Relaxed surfaces of Pd3As (I-4)

Miller indices refer to the conventional cell with roughly a = 10.2 Å, c = 4.9 Å. A slab's termination, or an adsorbate's site, needn't be the most stable one. Unless it was free, the lattice is the bulk crystal's, which may come from another functional.

A (110) slab (4 As and 12 Pd atoms), relaxed in RPBE with the first 6 atoms held:
16
Lattice="4.9421 0 0 2.4711 7.2161 0 0 0 20.0047" pbc="T T F"
Pd 6.227 6.965 8.637
Pd 3.724 2.833 9.658
Pd 1.186 1.365 9.751
Pd 6.195 4.383 10.347
Pd 3.657 5.851 10.253
Pd 3.756 0.251 11.368
Pd 5.022 2.468 7.281
Pd 3.677 6.877 7.369
As 2.552 1.726 7.616
Pd 2.376 4.272 7.667
As 4.884 4.868 8.204
As 2.413 2.348 11.801
Pd 4.847 2.944 12.338
As 5.023 5.49 12.389
Pd 1.206 0.34 12.636
Pd 2.551 4.748 12.724

A (110) slab (4 As and 12 Pd atoms), relaxed in RPBE with the first 8 atoms held:
16
Lattice="4.9421 0 0 2.4711 7.2161 0 0 0 20.0047" pbc="T T F"
Pd 5.022 2.468 6.031
Pd 3.677 6.877 6.119
As 2.552 1.726 6.366
Pd 2.376 4.272 6.417
As 4.884 4.868 6.954
Pd 6.227 6.965 7.387
Pd 3.724 2.833 8.408
Pd 1.186 1.365 8.501
Pd 3.715 5.823 8.947
Pd 6.173 4.411 8.98
Pd 3.816 0.103 10.114
As 2.51 2.189 10.553
Pd 4.976 2.829 11.005
As 5.077 5.357 11.119
Pd 1.263 0.203 11.38
Pd 2.62 4.581 11.353

A (110) slab with H added as an adsorbate (8 As, 1 H and 24 Pd atoms), relaxed in RPBE with the first 16 atoms held:
33
Lattice="2.4711 7.2161 0 -9.8843 0 0 0 0 20.0047" pbc="T T F"
Pd -4.863 2.468 6.031
Pd 0.079 2.468 6.031
Pd -6.207 6.877 6.119
Pd -1.265 6.877 6.119
As -7.333 1.726 6.366
As -2.39 1.726 6.366
Pd -7.508 4.272 6.417
Pd -2.566 4.272 6.417
As -5 4.868 6.954
As -0.058 4.868 6.954
Pd -3.657 6.965 7.387
Pd 1.285 6.965 7.387
Pd -6.16 2.833 8.408
Pd -1.218 2.833 8.408
Pd -8.698 1.365 8.501
Pd -3.756 1.365 8.501
Pd -6.159 5.826 8.943
Pd -1.24 5.819 8.939
Pd -3.723 4.391 8.997
Pd 1.235 4.423 8.986
Pd -1.144 0.133 10.105
Pd -6.085 0.15 10.157
As -7.463 2.244 10.522
As -2.43 2.245 10.549
Pd -0.008 2.865 11.04
Pd -4.937 2.8 11.084
As -4.846 5.355 11.104
As 0.134 5.369 11.118
Pd -8.66 0.213 11.364
Pd -3.637 0.241 11.398
Pd -7.28 4.595 11.372
Pd -2.357 4.627 11.375
H -5.192 0.996 11.612

A (110) slab with H added as an adsorbate (8 As, 1 H and 24 Pd atoms), relaxed in RPBE with the first 16 atoms held:
33
Lattice="2.4711 7.2161 0 -9.8843 0 0 0 0 20.0047" pbc="T T F"
Pd -4.863 2.468 6.031
Pd 0.079 2.468 6.031
Pd -6.207 6.877 6.119
Pd -1.265 6.877 6.119
As -7.333 1.726 6.366
As -2.39 1.726 6.366
Pd -7.508 4.272 6.417
Pd -2.566 4.272 6.417
As -5 4.868 6.954
As -0.058 4.868 6.954
Pd -3.657 6.965 7.387
Pd 1.285 6.965 7.387
Pd -6.16 2.833 8.408
Pd -1.218 2.833 8.408
Pd -8.698 1.365 8.501
Pd -3.756 1.365 8.501
Pd -1.224 5.815 8.945
Pd -3.691 4.424 9.029
Pd 1.241 4.373 8.985
Pd -6.161 5.828 8.954
Pd -6.101 0.148 10.106
Pd -1.101 0.261 10.091
As -7.441 2.243 10.546
As -2.517 2.258 10.494
Pd -4.979 2.856 11.04
As 0.192 5.481 11.026
As -4.81 5.398 11.13
Pd -0.034 2.954 11.189
Pd -3.701 0.234 11.344
Pd -8.635 0.247 11.404
Pd -7.273 4.645 11.372
Pd -2.328 4.561 11.51
H -1.113 3.603 12.413

A (110) slab with H added as an adsorbate (8 As, 1 H and 24 Pd atoms), relaxed in RPBE with the first 16 atoms held:
33
Lattice="2.4711 7.2161 0 -9.8843 0 0 0 0 20.0047" pbc="T T F"
Pd -4.863 2.468 6.031
Pd 0.079 2.468 6.031
Pd -6.207 6.877 6.119
Pd -1.265 6.877 6.119
As -7.333 1.726 6.366
As -2.39 1.726 6.366
Pd -7.508 4.272 6.417
Pd -2.566 4.272 6.417
As -5 4.868 6.954
As -0.058 4.868 6.954
Pd -3.657 6.965 7.387
Pd 1.285 6.965 7.387
Pd -6.16 2.833 8.408
Pd -1.218 2.833 8.408
Pd -8.698 1.365 8.501
Pd -3.756 1.365 8.501
Pd -6.176 5.835 8.946
Pd -3.711 4.406 8.98
Pd 1.253 4.373 9.012
Pd -1.208 5.823 8.951
Pd -1.142 0.121 10.113
Pd -6.069 0.173 10.098
As -7.415 2.232 10.535
As -2.477 2.203 10.552
Pd -0.03 2.837 11.025
Pd -4.924 2.871 11.048
As -4.792 5.413 11.087
As 0.132 5.371 11.119
Pd -8.627 0.234 11.386
Pd -3.695 0.207 11.395
Pd -7.216 4.639 11.437
Pd -2.342 4.601 11.369
H -6.964 4.413 12.986
